Relaxed surfaces of BaRh2Se4 (Pmmn)

Miller indices refer to the conventional cell with roughly a = 7.4 Å, b = 14.8 Å, c = 6.4 Å. A slab's termination, or an adsorbate's site, needn't be the most stable one. Unless it was free, the lattice is the bulk crystal's, which may come from another functional.

A (010) slab (8 Ba, 16 Rh and 32 Se atoms), relaxed in r2SCAN+rVV10:
56
Lattice="6.529 0 0 0 15.0112 0 0 0 30.158" pbc="T T F"
Ba 5.476 1.647 8.397
Ba 2.216 7.613 8.421
Se 4.36 3.739 10.149
Se 1.089 5.504 10.127
Se 1.246 1.762 10.164
Se 4.519 7.49 10.216
Se 1.077 9.465 10.31
Se 4.373 11.205 10.292
Se 1.061 13.029 10.251
Se 4.311 14.798 10.278
Rh 0.031 3.658 11.393
Rh 3.297 5.594 11.395
Rh 3.358 1.797 11.456
Rh 0.092 7.433 11.474
Rh 3.331 9.321 11.509
Rh 3.211 13.02 11.549
Rh 0.008 14.922 11.463
Rh 6.497 11.246 11.596
Se 5.53 1.842 12.695
Se 2.215 3.704 12.658
Se 5.441 5.528 12.66
Se 2.237 7.396 12.732
Se 2.162 14.981 12.746
Se 5.522 9.257 12.79
Se 2.209 11.155 12.819
Se 5.376 13.117 12.799
Ba 3.43 1.795 15.044
Ba 0.975 5.551 15.091
Ba 3.43 9.301 15.114
Ba 0.975 13.056 15.067
Se 2.209 3.649 17.339
Se 5.522 1.751 17.368
Se 5.376 5.611 17.359
Se 2.162 7.476 17.412
Se 2.237 14.902 17.426
Se 5.53 9.347 17.463
Se 2.215 11.21 17.5
Se 5.441 13.034 17.498
Rh 3.331 1.815 18.649
Rh 6.497 3.74 18.562
Rh 3.211 5.514 18.609
Rh 0.008 7.416 18.694
Rh 3.358 9.303 18.702
Rh 0.092 14.939 18.684
Rh 0.031 11.164 18.765
Rh 3.297 13.1 18.763
Se 1.077 1.959 19.848
Se 4.373 3.699 19.866
Se 1.061 5.523 19.907
Se 4.311 7.292 19.88
Se 4.519 14.995 19.942
Se 1.246 9.267 19.994
Se 4.36 11.245 20.009
Se 1.089 13.01 20.031
Ba 2.216 0.107 21.737
Ba 5.476 9.153 21.761

A (010) slab (4 Ba, 8 Rh and 16 Se atoms), relaxed in r2SCAN+rVV10 with the first 10 atoms held:
28
Lattice="6.529 0 0 0 7.5056 0 0 0 27.849" pbc="T T F"
Ba 5.63 1.876 12.77
Ba 3.138 5.629 12.77
Se 4.358 0.012 15.113
Se 1.169 1.876 15.111
Se 4.358 3.741 15.113
Se 1.01 5.629 15.079
Rh 3.225 5.629 16.325
Rh 0 0 16.36
Rh 3.304 1.876 16.394
Rh 0 3.753 16.36
Se 5.471 1.876 8.013
Se 2.176 3.756 8.015
Se 2.176 7.502 8.015
Se 5.427 5.629 8.051
Rh 0.014 0.01 9.227
Rh 3.302 1.876 9.199
Rh 0.014 3.743 9.227
Rh 3.227 5.629 9.251
Se 4.36 0.005 10.536
Se 1.195 1.876 10.527
Se 4.36 3.748 10.536
Se 1.014 5.629 10.538
Se 2.183 0.018 17.628
Se 2.183 3.735 17.628
Se 5.316 5.629 17.6
Se 5.541 1.876 17.655
Ba 0.892 5.629 19.63
Ba 3.49 1.876 19.844
